Relaxed point defects in BaIn2O4 (P21/c)

Each is one defect in a periodic cell, named by the atoms that it adds and removes. Nearby atoms may have rearranged, and its site needn't be the most stable one. Unless it was free, the lattice is the bulk crystal's, which may come from another functional.

One interstitial C atom (Ba16CIn32O64, charge +3, atomic moments summing to 0.8 μB), loosely relaxed in r2SCAN:
113
Lattice="0 -11.6942 0 10.4237 -5.8471 -0.0104 -4.9525 0 13.6042" pbc="T T T"
O 6.464 -15.188 0.31
O 9.333 -10.463 0.586
O 9.209 -16.208 0.771
In 5.421 -13.363 0.847
Ba 9.19 -13.221 0.822
In 5.454 -7.08 0.795
O 3.985 -5.483 0.823
In 2.454 -13.115 0.974
O 3.992 -11.413 1.043
In 2.466 -7.288 0.997
Ba 9.415 -7.073 1.019
O 1.429 -9.01 1.584
O 1.394 -3.122 1.618
O 1.425 -11.714 2.135
O 1.492 -5.821 2.093
O 6.662 -7.078 2.4
O 6.589 -12.833 2.451
Ba 6.875 -10.196 2.546
O 3.946 -14.029 2.567
In -0.047 -10.193 2.614
O 3.88 -8.168 2.628
In 3.033 -4.317 2.627
Ba 6.928 -16.097 2.693
In 2.955 -10.175 2.707
In 0.034 -4.352 2.688
O 9.142 -8.674 3.13
O 9.163 -14.482 3.191
O 9.129 -11.554 3.453
O -1.233 -11.598 3.606
In 4.95 -13.082 4.216
In 7.987 -13.127 4.231
Ba 1.024 -7.299 4.227
In 4.938 -7.265 4.241
O 4.148 -5.245 4.156
Ba 1.069 -13.136 4.292
O 4.011 -11.119 4.282
O 1.369 -9.918 4.335
In 8.025 -7.344 4.284
O 1.424 -4.072 4.344
O 6.454 -8.788 4.677
O 6.446 -14.58 4.753
O 6.557 -11.848 5.186
O 6.563 -6.059 5.197
In 5.435 -4.357 5.845
O 3.864 -14.282 5.899
Ba -1.376 -10.214 5.949
In 5.448 -10.184 5.875
O 3.916 -8.428 5.957
O -1.273 -7.533 6.016
Ba -1.414 -4.427 5.96
In 2.462 -10.234 6.065
In 2.42 -4.373 6.125
O -1.229 -1.769 6.063
O 1.441 -6.233 6.532
O 1.443 -12.063 6.614
O 4.05 -11.23 7.115
O 4.03 -5.413 7.069
O 6.694 -15.752 7.527
In 3.061 -13.099 7.524
O 6.716 -9.867 7.539
Ba 6.777 -13.083 7.637
O 1.531 -9.024 7.6
In 3.02 -7.263 7.577
Ba 6.819 -7.214 7.637
In -0.018 -7.263 7.69
O 1.567 -3.182 7.727
In 0.012 -13.145 7.765
O -1.113 -11.438 8.358
O -1.155 -5.603 8.361
O -1.031 -8.704 8.812
O -1.009 -2.862 8.902
In 0.489 -10.202 9.208
O 4.065 -13.481 9.287
In -2.568 -10.156 9.327
O 1.369 -6.377 9.292
In 0.462 -4.418 9.339
In -2.574 -4.312 9.335
Ba 4.46 -16.106 9.425
O 4.047 -7.544 9.412
O 1.353 -12.199 9.504
Ba 4.453 -10.188 9.455
O 6.647 -11.725 10.027
O 6.673 -5.884 9.986
O -3.719 -8.793 10.39
O -3.707 -2.992 10.476
O 1.801 -9.219 10.63
In 2.478 -13.462 10.851
In 2.378 -7.206 10.903
Ba -1.372 -13.047 11.018
Ba -1.47 -7.289 10.966
O 1.623 -3.711 10.988
In 5.494 -13.09 11.071
O -1.111 -10.38 11.086
In 5.613 -7.256 11.104
O -1.126 -4.661 11.059
O 3.779 -11.766 11.568
O 3.971 -6.067 11.746
O 4.12 -14.529 11.958
In 2.052 -10.743 12.016
O 4.62 -9.042 12.47
O 1.208 -12.582 12.566
O 1.35 -6.191 12.639
Ba -3.947 -10.097 12.743
In 2.964 -4.454 12.702
Ba -3.423 -4.393 12.789
In -0.022 -4.332 12.752
O -3.757 -7.064 12.895
O -3.699 -1.028 12.885
In -0.438 -10.226 13.028
C 3.92 -9.57 13.405
O -0.922 -8.244 13.413
O -1.138 -2.567 13.354
O 2.681 -9.154 13.566

One interstitial Ag atom (AgBa16In32O64, charge +1), loosely relaxed in r2SCAN:
113
Lattice="0 -11.6942 0 10.4237 -5.8471 -0.0104 -4.9525 0 13.6042" pbc="T T T"
O 6.488 -15.052 0.223
O 6.481 -9.232 0.261
In 5.531 -7.34 0.621
O 9.243 -16.305 0.749
In 5.513 -13.172 0.665
O 4.024 -11.413 0.718
O 9.195 -10.551 0.703
Ba 9.241 -13.19 0.801
Ba 9.289 -7.295 0.842
O 4.046 -5.55 0.831
In 2.472 -13.185 0.885
In 2.502 -7.283 0.897
O 1.371 -3.173 1.531
O 1.504 -9.028 1.619
O 1.484 -5.885 2.05
O 1.505 -11.745 2.068
In 3.098 -10.319 2.342
O 6.756 -6.943 2.283
O 6.565 -12.884 2.419
O 4.056 -8.173 2.399
In -0.079 -4.424 2.488
In 2.987 -4.338 2.537
Ba 7.022 -16 2.551
O 3.798 -13.995 2.569
In 0.016 -10.242 2.583
Ba 6.887 -10.228 2.612
O 9.187 -14.514 3.18
O 9.21 -8.677 3.171
O -1.291 -5.715 3.589
O -1.092 -11.612 3.653
In 5.305 -6.93 3.82
O 4.24 -11.048 3.959
O 4.249 -5.138 4.024
In 4.944 -13.091 4.103
In 7.964 -13.16 4.227
Ba 0.802 -7.231 4.192
Ba 1.135 -1.546 4.181
In 8.148 -7.333 4.302
O 1.398 -4.201 4.272
Ag 3.423 -8.535 4.449
O 1.408 -9.896 4.477
O 6.424 -14.567 4.687
O 6.395 -8.639 4.719
O 6.728 -5.898 5.102
O 6.555 -11.872 5.181
O 3.829 -14.369 5.845
In 5.445 -10.228 5.84
In 5.416 -4.324 5.799
Ba -1.386 -10.241 5.962
O -1.313 -7.57 6.042
Ba -1.353 -4.44 5.991
In 2.386 -4.453 6.063
O -1.286 -1.817 6.123
In 2.276 -10.351 6.332
O 3.896 -8.734 6.509
O 1.398 -6.334 6.541
O 1.393 -12.237 6.558
O 4.026 -11.438 6.952
O 4.017 -5.489 6.966
O 6.635 -15.754 7.497
In 3.017 -13.25 7.513
O 6.73 -9.945 7.496
Ba 6.663 -7.265 7.549
Ba 6.739 -13.099 7.614
In 2.919 -7.234 7.703
O 1.561 -3.299 7.694
In -0.035 -13.163 7.798
O 1.431 -9.11 7.829
In -0.066 -7.335 7.752
O -1.154 -11.453 8.346
O -1.115 -5.625 8.387
O -1.127 -8.731 8.858
O -1.011 -2.921 8.896
O 4.029 -13.448 9.288
In -2.63 -10.206 9.299
Ba 4.396 -10.204 9.302
In -2.574 -4.347 9.33
O 1.304 -12.256 9.42
O 4.029 -7.566 9.386
O 1.394 -6.432 9.375
In 0.484 -4.436 9.426
Ba 4.373 -4.374 9.37
In 0.405 -10.262 9.453
O 6.652 -11.784 9.947
O 6.636 -5.966 9.905
O 6.625 -14.731 10.39
O -3.771 -3.028 10.391
In 2.432 -13.181 10.961
In 5.479 -13.117 11.028
O 1.5 -9.324 11.046
Ba -1.52 -7.282 10.97
In 2.451 -7.336 11.022
O 1.573 -3.506 10.991
Ba -1.502 -1.427 10.98
O -1.179 -10.503 11.073
In 5.498 -7.277 11.055
O -1.141 -4.673 11.095
O 3.963 -11.632 11.462
O 3.997 -5.79 11.545
O 4.028 -14.35 12.017
O 4.038 -8.515 12.058
In 2.964 -10.234 12.637
O 1.408 -6.146 12.648
In 2.976 -4.373 12.646
O 1.411 -12.002 12.663
Ba -3.833 -10.175 12.725
Ba -3.856 -4.363 12.707
In -0.027 -10.18 12.752
In -0.056 -4.357 12.816
O -3.741 -1.144 12.834
O -3.78 -7.04 12.857
O -1.055 -8.344 13.275
O -1.04 -2.503 13.307

One interstitial Ag atom (AgBa16In32O64, charge +3), loosely relaxed in r2SCAN:
113
Lattice="0 -11.6942 0 10.4237 -5.8471 -0.0104 -4.9525 0 13.6042" pbc="T T T"
Ag 10.415 -14.619 0.009
O 6.488 -15.054 0.25
O 6.56 -9.166 0.265
O 9.382 -16.239 0.609
O 9.243 -10.31 0.693
In 5.548 -7.319 0.706
In 5.384 -13.204 0.778
O 3.993 -11.378 0.812
Ba 9.275 -7.373 0.821
O 4.044 -5.567 0.912
In 2.452 -13.22 1.021
Ba 8.599 -12.764 1.041
In 2.569 -7.276 1.039
O 1.337 -9.009 1.473
O 1.37 -3.174 1.659
O 1.469 -11.702 2.075
O 1.472 -5.867 2.088
O 6.448 -12.832 2.511
O 6.46 -7.082 2.533
O 3.86 -14.061 2.611
In -0.079 -10.259 2.642
In 3.007 -10.279 2.643
In -0.092 -4.4 2.581
Ba 6.8 -4.429 2.626
Ba 6.774 -10.154 2.68
O 3.733 -8.259 2.674
In 2.949 -4.357 2.682
O 9.119 -14.477 3.063
O 9.127 -8.668 3.193
O 9.081 -17.433 3.527
O 9.056 -11.593 3.513
In 4.927 -13.135 4.23
O 4.074 -11.142 4.232
Ba 0.991 -7.317 4.203
In 4.901 -7.287 4.23
O 4.067 -5.284 4.21
Ba 0.993 -1.519 4.221
In 7.987 -13.214 4.306
O 1.38 -9.952 4.268
In 7.967 -7.334 4.276
O 1.323 -4.147 4.351
O 6.45 -14.656 4.724
O 6.431 -8.775 4.801
O 6.549 -11.932 5.25
O 6.54 -6.064 5.248
O 3.887 -14.308 5.919
In 5.438 -10.241 5.894
O 3.866 -8.481 5.912
In 5.433 -4.373 5.877
Ba -1.39 -10.3 5.978
O -1.233 -7.633 6.046
Ba -1.355 -4.413 5.955
O -1.248 -1.737 6.044
In 2.42 -10.258 6.061
In 2.418 -4.41 6.085
O 1.451 -12.12 6.524
O 1.447 -6.286 6.541
O 4.016 -11.268 7.09
O 4.02 -5.407 7.075
In 3.05 -7.284 7.527
O 6.701 -15.75 7.564
In 3.048 -13.131 7.551
Ba 6.859 -13.085 7.644
O 6.714 -9.965 7.573
In 0.028 -13.15 7.72
O 1.579 -9.08 7.693
In 0.034 -7.321 7.737
Ba 6.823 -7.286 7.662
O 1.602 -3.213 7.7
O -1.086 -11.461 8.366
O -1.077 -5.635 8.372
O -0.961 -2.923 8.817
O -0.982 -8.736 8.885
O 4.09 -13.429 9.347
In -2.521 -10.174 9.305
O 4.142 -7.549 9.263
In -2.499 -4.36 9.341
Ba 4.471 -16.067 9.411
O 1.393 -12.245 9.38
In 0.539 -10.255 9.382
Ba 4.475 -10.178 9.395
O 1.396 -6.411 9.407
In 0.567 -4.407 9.387
O -3.617 -5.945 10.109
O -3.595 -0.095 10.1
O -3.657 -3.019 10.418
O -3.649 -8.905 10.545
In 2.516 -7.338 10.933
O 1.75 -3.437 10.93
Ba -1.309 -1.538 10.936
In 2.458 -13.109 10.969
In 5.545 -13.131 10.979
O 1.604 -9.326 11.003
Ba -1.328 -7.264 10.984
In 5.557 -7.29 11.032
O -0.982 -10.555 11.101
O -0.988 -4.61 11.084
O 3.993 -11.691 11.547
O 3.99 -5.828 11.526
O 4.099 -8.524 11.952
O 4.131 -14.386 12.148
Ba -3.128 -10.627 12.564
In 3.008 -10.165 12.591
In 2.891 -4.421 12.577
O 1.418 -6.13 12.712
O 1.469 -12.01 12.805
In 0.076 -10.185 12.839
Ba -3.815 -4.322 12.789
In -0.093 -4.38 12.92
O -3.78 -1.38 12.92
O -3.927 -7.158 13.015
O -1.03 -8.333 13.361
O -1.1 -2.529 13.351

One interstitial Ag atom (AgBa16In32O64, charge -1), loosely relaxed in r2SCAN:
113
Lattice="0 -11.6942 0 10.4237 -5.8471 -0.0104 -4.9525 0 13.6042" pbc="T T T"
O 6.501 -15.186 0.177
O 6.522 -9.273 0.231
In 5.628 -13.281 0.353
O 9.176 -16.407 0.703
O 9.253 -10.479 0.738
In 5.539 -7.394 0.731
Ba 9.324 -13.17 0.844
Ba 9.319 -7.331 0.811
In 2.491 -13.145 0.908
O 4.112 -5.61 0.944
In 2.521 -7.266 0.98
O 1.252 -8.865 1.623
O 1.381 -3.085 1.615
O 1.411 -11.657 1.984
O 6.73 -12.862 2.132
O 1.499 -5.791 2.07
Ag 4.66 -11.733 2.274
In -0.151 -10.254 2.513
O 6.554 -7.1 2.497
Ba 7.126 -10.147 2.59
In -0.027 -4.38 2.562
Ba 6.819 -4.416 2.586
In 2.999 -4.331 2.669
O 3.778 -14.037 2.834
In 2.825 -10 2.822
O 3.65 -7.977 2.772
O 9.062 -14.543 3.162
O 9.231 -8.629 3.2
O -1.286 -11.584 3.627
O -1.232 -5.745 3.6
Ba 1.053 -1.443 4.149
In 7.91 -13.152 4.165
Ba 0.974 -7.289 4.187
In 8.002 -7.335 4.276
In 4.932 -7.247 4.256
O 4.104 -5.212 4.263
O 1.229 -9.908 4.379
O 1.369 -4.093 4.367
In 4.758 -13.174 4.546
O 3.782 -11.145 4.601
O 6.396 -14.61 4.718
O 6.443 -8.796 4.732
O 6.475 -11.898 5.157
O 6.566 -6.068 5.237
Ba -1.318 -10.207 5.917
In 5.412 -10.201 5.911
Ba -1.325 -4.429 5.941
In 5.458 -4.394 5.89
O 3.934 -8.432 5.993
O -1.309 -7.534 6.006
In 2.421 -10.291 6.112
In 2.435 -4.399 6.112
O -1.283 -1.791 6.076
O 3.912 -14.339 6.153
O 1.434 -12.161 6.52
O 1.456 -6.287 6.523
O 4.027 -5.424 7.103
O 4.064 -11.275 7.238
O 6.737 -15.76 7.536
O 6.774 -9.933 7.528
Ba 6.81 -13.099 7.634
In 3.029 -7.279 7.582
Ba 6.825 -7.278 7.644
In 0.008 -13.174 7.727
In 2.996 -13.067 7.69
O 1.565 -9.079 7.687
In 0.001 -7.285 7.691
O 1.557 -3.241 7.715
O -1.043 -11.439 8.299
O -1.033 -5.563 8.336
O -1.023 -8.702 8.782
O -0.97 -2.852 8.94
O 1.532 -12.237 9.313
In -2.508 -10.201 9.311
In 0.546 -10.247 9.324
O 4.112 -7.587 9.31
In -2.486 -4.341 9.349
Ba 4.486 -16.039 9.408
O 4.179 -13.441 9.358
O 1.419 -6.44 9.366
In 0.569 -4.406 9.405
Ba 4.516 -10.183 9.46
O 6.794 -11.813 9.956
O 6.745 -5.951 9.971
O -3.66 -3.016 10.444
O -3.637 -8.893 10.473
In 2.607 -13.187 10.936
O -1.02 -10.455 10.919
O 1.748 -3.498 10.915
O 1.576 -9.344 10.992
In 2.481 -7.352 10.974
Ba -1.379 -7.314 10.979
In 5.543 -7.274 11.041
Ba -1.445 -13.092 11.089
In 5.639 -13.13 11.093
O -1.008 -4.705 11.052
O 3.991 -5.838 11.492
O 4.148 -11.643 11.56
O 4.068 -8.54 12.004
O 4.16 -14.37 12.07
O 1.559 -12.04 12.495
In 3.04 -10.262 12.643
In 3.026 -4.388 12.594
In 0.031 -10.163 12.671
O 1.405 -6.255 12.668
Ba -3.762 -4.315 12.8
Ba -3.665 -10.222 12.856
O -3.611 -6.956 12.861
In -0.062 -4.53 12.866
O -3.797 -1.226 12.866
O -1.024 -8.395 13.379
O -1.087 -2.739 13.402
O -1.063 -11.722 13.567

One interstitial Ag atom (AgBa16In32O64, atomic moments summing to 0.8 μB), loosely relaxed in r2SCAN:
113
Lattice="0 -11.6942 0 10.4237 -5.8471 -0.0104 -4.9525 0 13.6042" pbc="T T T"
O 6.495 -15.061 0.243
O 6.491 -9.242 0.272
In 5.521 -13.182 0.667
O 4.032 -11.43 0.665
O 9.206 -10.557 0.715
In 5.522 -7.359 0.659
O 9.26 -16.306 0.767
Ba 9.255 -13.193 0.823
O 4.033 -5.547 0.819
In 2.48 -13.188 0.891
In 2.516 -7.282 0.894
Ba 9.291 -7.286 0.861
O 1.367 -3.16 1.538
O 1.502 -9.013 1.622
O 1.481 -5.879 2.043
O 1.541 -11.721 2.077
In 3.164 -10.299 2.26
O 4.119 -8.196 2.324
O 6.741 -6.951 2.34
O 6.563 -12.873 2.425
In -0.072 -4.418 2.501
In 2.996 -4.341 2.542
Ba 7.013 -16.025 2.575
O 3.811 -13.999 2.555
In 0.042 -10.23 2.615
Ba 6.891 -10.221 2.634
O 9.179 -14.511 3.18
O 9.213 -8.676 3.178
O -1.092 -11.619 3.636
O -1.294 -5.712 3.595
In 5.247 -6.994 3.877
O 4.195 -11.063 3.967
O 4.247 -5.134 4.04
In 4.932 -13.092 4.114
In 7.958 -13.158 4.228
Ba 0.803 -7.215 4.201
Ba 1.138 -1.53 4.186
In 8.133 -7.327 4.295
O 1.391 -4.191 4.279
Ag 3.339 -8.662 4.442
O 1.27 -9.881 4.591
O 6.424 -14.566 4.694
O 6.429 -8.666 4.751
O 6.719 -5.913 5.124
O 6.55 -11.868 5.186
O 3.83 -14.373 5.85
In 5.418 -4.332 5.803
Ba -1.37 -10.237 5.949
In 5.442 -10.226 5.863
O -1.317 -7.561 6.048
Ba -1.361 -4.426 5.989
In 2.395 -4.459 6.064
O -1.271 -1.806 6.113
In 2.287 -10.35 6.372
O 1.41 -12.245 6.577
O 3.949 -8.746 6.579
O 1.405 -6.334 6.555
O 4.035 -11.455 6.983
O 4.019 -5.483 6.994
O 6.625 -15.745 7.51
In 3.029 -13.266 7.523
O 6.75 -9.955 7.516
Ba 6.663 -7.276 7.542
Ba 6.747 -13.098 7.609
In 2.938 -7.241 7.711
O 1.567 -3.308 7.709
In -0.031 -13.165 7.799
In -0.058 -7.336 7.754
O 1.443 -9.107 7.873
O -1.152 -11.451 8.334
O -1.103 -5.622 8.385
O -1.133 -8.727 8.852
O -1.008 -2.919 8.901
O 4.023 -13.46 9.312
In -2.63 -10.21 9.295
Ba 4.412 -10.196 9.311
In -2.563 -4.352 9.342
O 1.291 -12.266 9.441
O 4.028 -7.56 9.423
O 1.406 -6.432 9.388
In 0.497 -4.436 9.427
Ba 4.376 -4.382 9.385
In 0.406 -10.266 9.453
O 6.66 -11.794 9.947
O 6.644 -5.977 9.905
O 6.627 -14.741 10.403
O -3.761 -3.038 10.415
In 2.434 -13.185 10.975
In 5.484 -13.121 11.035
Ba -1.519 -7.284 10.966
In 2.453 -7.336 11.047
O 1.575 -3.515 11.011
Ba -1.494 -1.427 10.983
O -1.172 -10.512 11.052
O 1.496 -9.331 11.066
In 5.504 -7.281 11.066
O -1.129 -4.681 11.091
O 3.975 -11.63 11.469
O 4.012 -5.787 11.569
O 4.034 -14.351 12.036
O 4.044 -8.517 12.077
O 1.427 -12.013 12.663
Ba -3.829 -10.176 12.733
In -0.004 -10.172 12.722
In 2.978 -10.24 12.656
O 1.42 -6.159 12.677
Ba -3.839 -4.369 12.728
In 2.988 -4.377 12.674
In -0.046 -4.365 12.817
O -3.735 -1.141 12.842
O -3.775 -7.035 12.857
O -1.057 -8.359 13.239
O -1.036 -2.514 13.3

One interstitial Ag atom (AgBa16In32O64, charge +2, atomic moments summing to 0.9 μB), loosely relaxed in r2SCAN:
113
Lattice="0 -11.6942 0 10.4237 -5.8471 -0.0104 -4.9525 0 13.6042" pbc="T T T"
Ag 10.416 -14.621 0.005
O 6.475 -15.034 0.26
O 6.563 -9.164 0.269
O 9.264 -16.322 0.67
O 9.252 -10.332 0.699
In 5.536 -7.321 0.726
In 5.377 -13.195 0.774
O 3.991 -11.381 0.807
Ba 9.262 -7.372 0.841
O 4.056 -5.561 0.907
In 2.446 -13.22 1.01
Ba 8.622 -12.76 1.025
In 2.559 -7.288 1.013
O 1.432 -9.045 1.549
O 1.384 -3.191 1.646
O 1.462 -11.734 2.092
O 1.49 -5.882 2.108
O 6.449 -12.831 2.51
O 6.51 -7.069 2.525
O 3.859 -14.057 2.609
In -0.078 -10.265 2.607
In 2.994 -10.253 2.637
O 3.826 -8.246 2.647
In -0.077 -4.412 2.576
Ba 6.846 -4.428 2.61
Ba 6.8 -10.167 2.669
In 2.97 -4.367 2.664
O 9.136 -14.473 3.082
O 9.146 -8.682 3.213
O 9.071 -11.592 3.526
O -1.301 -11.583 3.59
In 4.926 -13.129 4.224
O 4.083 -11.131 4.212
Ba 1.002 -7.335 4.209
In 4.92 -7.281 4.222
O 4.079 -5.279 4.211
Ba 1.005 -1.517 4.228
In 7.99 -13.206 4.311
O 1.369 -9.965 4.293
In 7.986 -7.333 4.278
O 1.333 -4.146 4.348
O 6.451 -14.652 4.713
O 6.447 -8.777 4.791
O 6.547 -6.065 5.247
O 6.545 -11.932 5.254
O 3.889 -14.307 5.914
In 5.434 -10.234 5.883
O 3.874 -8.475 5.916
In 5.436 -4.373 5.867
Ba -1.36 -10.295 5.972
Ba -1.351 -4.411 5.961
In 2.417 -10.253 6.067
O -1.235 -7.629 6.057
In 2.418 -4.414 6.082
O -1.247 -1.743 6.058
O 1.45 -12.122 6.538
O 1.446 -6.291 6.543
O 4.015 -11.265 7.076
O 4.021 -5.402 7.075
In 3.05 -13.134 7.545
In 3.051 -7.28 7.532
O 6.704 -15.756 7.557
Ba 6.827 -13.092 7.649
O 6.713 -9.956 7.558
In 0.032 -13.156 7.731
O 1.578 -9.081 7.7
In 0.032 -7.322 7.749
Ba 6.818 -7.285 7.655
O 1.594 -3.219 7.698
O -1.081 -11.46 8.363
O -1.083 -5.633 8.372
O -0.978 -2.92 8.825
O -0.984 -8.739 8.898
O 4.101 -13.418 9.319
In -2.525 -10.183 9.304
O 4.133 -7.55 9.267
In -2.52 -4.361 9.337
Ba 4.461 -16.05 9.407
O 1.383 -12.256 9.401
In 0.54 -10.26 9.392
Ba 4.462 -10.179 9.387
O 1.387 -6.417 9.406
In 0.547 -4.414 9.394
O -3.657 -5.953 10.047
O -3.608 -0.099 10.088
O -3.677 -3.008 10.4
O -3.667 -8.911 10.531
Ba -1.334 -1.526 10.946
In 2.472 -13.134 10.973
In 5.544 -13.125 11.013
O 1.605 -9.33 11.007
Ba -1.376 -7.266 11
In 2.497 -7.328 10.952
In 5.542 -7.281 11.039
O 1.654 -3.449 10.956
O -0.984 -10.557 11.104
O -1.041 -4.624 11.09
O 4.002 -11.656 11.526
O 3.974 -5.812 11.508
O 4.082 -8.506 11.967
O 4.034 -14.346 12.068
Ba -3.157 -10.624 12.586
In 3.016 -10.168 12.604
In 2.9 -4.407 12.6
O 1.406 -6.135 12.713
O 1.472 -12.009 12.806
In 0.086 -10.194 12.841
Ba -3.8 -4.321 12.773
In -0.078 -4.378 12.895
O -3.789 -1.358 12.916
O -3.813 -7.07 12.953
O -1.102 -2.532 13.346
O -1.015 -8.354 13.35

One interstitial P atom (Ba16In32O64P, charge -1), loosely relaxed in r2SCAN:
113
Lattice="0 -11.6942 0 10.4237 -5.8471 -0.0104 -4.9525 0 13.6042" pbc="T T T"
O 6.574 -14.894 0.239
O 6.421 -9.34 0.298
O 9.265 -16.329 0.695
In 5.552 -13.114 0.722
O 9.102 -10.524 0.742
Ba 9.219 -13.18 0.823
Ba 9.267 -7.315 0.807
In 2.483 -13.152 1.021
O 4.034 -11.42 0.954
In 2.385 -7.226 0.992
In 5.306 -7.613 1.119
O 3.756 -5.433 1.056
O 1.293 -3.128 1.58
O 1.356 -8.951 1.658
O 1.445 -11.685 2.082
O 1.281 -5.893 2.141
O 6.485 -12.865 2.542
In -0.112 -10.249 2.543
In -0.167 -4.401 2.547
Ba 6.867 -4.442 2.543
O 3.716 -14.03 2.716
Ba 6.89 -10.28 2.69
In 2.938 -10.196 2.656
O 3.866 -8.203 2.688
In 2.863 -4.344 2.699
O 6.461 -7.075 2.752
O 9.114 -14.512 3.172
O 9.124 -8.635 3.158
O -1.306 -11.576 3.609
O -1.334 -5.711 3.689
In 4.902 -13.129 4.215
O 4.042 -11.095 4.239
Ba 0.949 -7.365 4.196
Ba 0.996 -1.469 4.197
In 7.961 -13.198 4.29
O 1.332 -9.978 4.32
In 7.985 -7.338 4.319
O 4.011 -5.266 4.287
O 1.314 -4.071 4.32
In 4.937 -7.259 4.354
O 6.45 -14.694 4.662
O 6.499 -8.831 4.846
O 6.487 -11.989 5.278
O 6.557 -6.087 5.366
O 3.934 -14.284 5.938
In 5.483 -10.248 5.926
O 3.899 -8.45 5.904
In 5.483 -4.351 5.897
Ba -1.328 -10.274 5.957
In 2.454 -10.257 6.035
Ba -1.263 -4.421 6.016
In 2.462 -4.399 6.019
O -1.274 -7.606 6.093
O -1.208 -1.758 6.057
O 1.442 -6.255 6.416
O 1.481 -12.121 6.513
O 4.029 -11.227 7.094
O 4.05 -5.358 7.083
In 3.066 -7.218 7.476
O 6.785 -15.712 7.558
In 3.06 -13.12 7.556
O 6.817 -9.997 7.587
O 1.57 -9.046 7.595
O 1.6 -3.217 7.624
In 0.066 -13.158 7.727
Ba 6.866 -13.073 7.709
In 0.087 -7.309 7.729
Ba 6.859 -7.306 7.72
O -1.013 -11.428 8.354
O -0.971 -5.622 8.44
O -0.903 -8.697 8.939
O -0.936 -2.879 8.862
O 4.337 -7.642 9.105
O 1.7 -6.367 9.107
O 4.206 -13.361 9.27
O 1.444 -12.331 9.335
In -2.451 -10.16 9.348
Ba 4.491 -16.011 9.396
In 0.609 -10.279 9.355
Ba 4.552 -10.266 9.437
In 0.633 -4.419 9.395
In -2.428 -4.34 9.41
O -3.577 -0.075 10.012
O -3.64 -5.906 10.066
O -3.63 -8.854 10.456
O -3.582 -2.975 10.472
O 2.082 -9.586 10.642
In 2.767 -7.528 10.601
O 1.89 -3.486 10.788
In 2.556 -13.162 10.941
Ba -1.314 -13.11 11.002
In 5.597 -13.118 11.071
O -0.933 -10.46 11.071
Ba -1.427 -7.259 11.1
In 5.674 -7.235 11.105
O -0.968 -4.554 11.091
O 4.053 -5.875 11.42
O 4.035 -11.721 11.602
O 1.097 -7.192 11.773
O 4.205 -14.412 12.026
O 4.235 -8.6 12.009
O 1.381 -12 12.639
In 2.945 -10.221 12.6
In 3.032 -4.338 12.582
Ba -3.78 -10.143 12.828
Ba -3.889 -4.322 12.799
In -0.131 -10.262 12.935
O -3.752 -6.963 12.896
O -3.678 -1.094 12.92
P 1.403 -6.229 13.021
In -0.186 -4.318 13.045
O -1.042 -2.441 13.396
O -1.218 -8.476 13.481

One interstitial P atom (Ba16In32O64P, charge +1), loosely relaxed in r2SCAN:
113
Lattice="0 -11.6942 0 10.4237 -5.8471 -0.0104 -4.9525 0 13.6042" pbc="T T T"
O 6.492 -9.146 0.189
In 5.515 -7.254 0.224
O 6.538 -15.042 0.253
O 4.053 -5.479 0.59
O 9.247 -16.348 0.682
In 5.505 -13.187 0.737
O 9.192 -10.484 0.721
Ba 9.188 -13.139 0.812
Ba 9.412 -7.317 0.821
In 2.494 -13.165 0.892
O 3.959 -11.467 0.851
In 2.492 -7.234 0.911
O 1.353 -3.109 1.557
O 1.537 -9.004 1.729
O 1.33 -11.796 2.032
O 1.51 -5.798 2.086
O 5.907 -7.119 2.303
O 3.882 -14.011 2.524
O 6.557 -12.823 2.463
In -0.124 -10.247 2.526
In -0.083 -4.38 2.531
Ba 6.953 -10.205 2.6
Ba 6.79 -4.444 2.601
In 2.953 -4.278 2.615
In 2.875 -10.477 2.66
O 4.531 -9.205 2.697
P 4.412 -7.648 2.755
O 9.139 -14.506 3.129
O 9.088 -8.643 3.161
O 9.003 -5.763 3.477
O -1.192 -5.747 3.621
In 4.933 -13.121 4.167
In 7.995 -13.14 4.214
Ba 0.974 -7.366 4.155
Ba 1.004 -1.478 4.225
O 4.105 -4.907 4.274
O 1.334 -4.066 4.309
O 3.788 -11.348 4.38
O 1.254 -10.041 4.375
In 8.001 -7.338 4.378
O 6.483 -14.566 4.649
O 6.461 -8.662 4.915
O 6.53 -11.848 5.144
In 4.781 -6.995 5.069
O 6.645 -5.928 5.294
In 5.519 -15.885 5.906
Ba -1.322 -10.239 5.932
In 5.45 -10.222 5.891
O 3.957 -14.332 6.003
O -1.276 -7.586 6.019
Ba -1.281 -4.401 5.961
In 2.505 -4.443 5.985
In 2.428 -10.346 6.086
O -1.166 -1.719 6.061
O 3.882 -8.622 6.21
O 1.492 -6.306 6.477
O 1.487 -12.196 6.571
O 4.185 -5.699 6.858
O 4.079 -11.312 7.133
O 6.696 -15.635 7.59
In 3.08 -13.159 7.573
Ba 6.809 -12.992 7.637
O 6.771 -9.978 7.555
O 1.496 -9.116 7.674
In -0.009 -7.312 7.682
In 2.922 -7.331 7.695
Ba 6.918 -7.311 7.732
O 1.686 -3.325 7.693
In 0.054 -13.116 7.783
O -1.098 -11.421 8.348
O -1.057 -5.616 8.344
O -0.966 -2.882 8.815
O -1.01 -8.698 8.869
Ba 4.457 -16.073 9.309
O 4.083 -13.446 9.343
In -2.527 -10.143 9.348
O 4.15 -7.544 9.325
O 1.49 -6.412 9.29
In 0.563 -4.408 9.347
In -2.497 -4.342 9.347
O 1.35 -12.251 9.437
In 0.518 -10.224 9.423
Ba 4.468 -10.168 9.403
O 6.734 -5.902 9.947
O 6.718 -11.755 10.03
O -3.655 -2.965 10.395
O -3.709 -8.85 10.466
Ba -1.4 -13.082 10.95
O 1.697 -9.293 10.921
In 2.577 -7.315 10.925
In 2.474 -13.151 10.988
Ba -1.478 -7.25 10.951
O -1.051 -4.647 10.988
O 1.558 -3.454 11.002
In 5.518 -13.109 11.061
O -1.041 -10.476 11.088
In 5.588 -7.231 11.064
O 3.991 -11.626 11.519
O 4.057 -5.746 11.47
O 4.049 -14.32 12.032
O 4.136 -8.487 12.042
O 1.502 -6.068 12.46
In 2.981 -10.177 12.615
In 3.026 -4.347 12.616
O 1.423 -11.967 12.743
Ba -3.796 -4.346 12.745
In 0.004 -4.23 12.703
Ba -3.771 -10.131 12.793
O -3.697 -1.107 12.84
In -0.068 -10.268 12.901
O -3.796 -7.016 12.916
O -1.1 -8.399 13.257
O -1.016 -2.451 13.265
